Relaxed crystal structures

Cu5As2 (Ibam), relaxed in r2SCAN:
{"group": "Ibam", "cell": {"a": 5.932, "b": 11.449, "c": 5.528}, "sites": [["Cu", "4a", 0, 0, 0.25], ["Cu", "8g", 0, 0.2307, 0.25], ["Cu", "8j", 0.189, 0.3975, 0], ["As", "8j", 0.2253, 0.6176, 0]]}

CuS (Cmcm), relaxed in r2SCAN:
{"group": "Cmcm", "cell": {"a": 3.754, "b": 6.554, "c": 16.313}, "sites": [["Cu", "4c", 0, 0.132, 0.25], ["Cu", "8f", 0, 0.1623, 0.6073], ["S", "4c", 0, 0.8011, 0.25], ["S", "8f", 0, 0.496, 0.5644]]}

Cu3Se2 (P-421m), relaxed in r2SCAN:
{"group": "P-42_1m", "cell": {"a": 6.336, "c": 4.311}, "sites": [["Cu", "2a", 0, 0, 0], ["Cu", "4e", 0.1451, 0.6451, 0.2399], ["Se", "4e", 0.2702, 0.7702, 0.736]]}

CuS2 (Pnnm), relaxed in r2SCAN:
{"group": "Pnnm", "cell": {"a": 4.698, "b": 5.822, "c": 3.587}, "sites": [["Cu", "2a", 0, 0, 0], ["S", "4g", 0.1721, 0.3956, 0]]}

Cu2As (P4/nmm), relaxed in r2SCAN:
{"group": "P4/nmm", "origin": 2, "cell": {"a": 3.781, "c": 5.853}, "sites": [["Cu", "2a", 0.75, 0.25, 0], ["Cu", "2c", 0.25, 0.25, 0.3012], ["As", "2c", 0.25, 0.25, 0.7147]]}

CuSe (P63/mmc), relaxed in r2SCAN:
{"group": "P6_3/mmc", "cell": {"a": 3.984, "c": 17.338}, "sites": [["Cu", "2c", "1/3", "2/3", 0.25], ["Cu", "4f", "1/3", "2/3", 0.6077], ["Se", "2d", "1/3", "2/3", 0.75], ["Se", "4e", 0, 0, 0.0693]]}
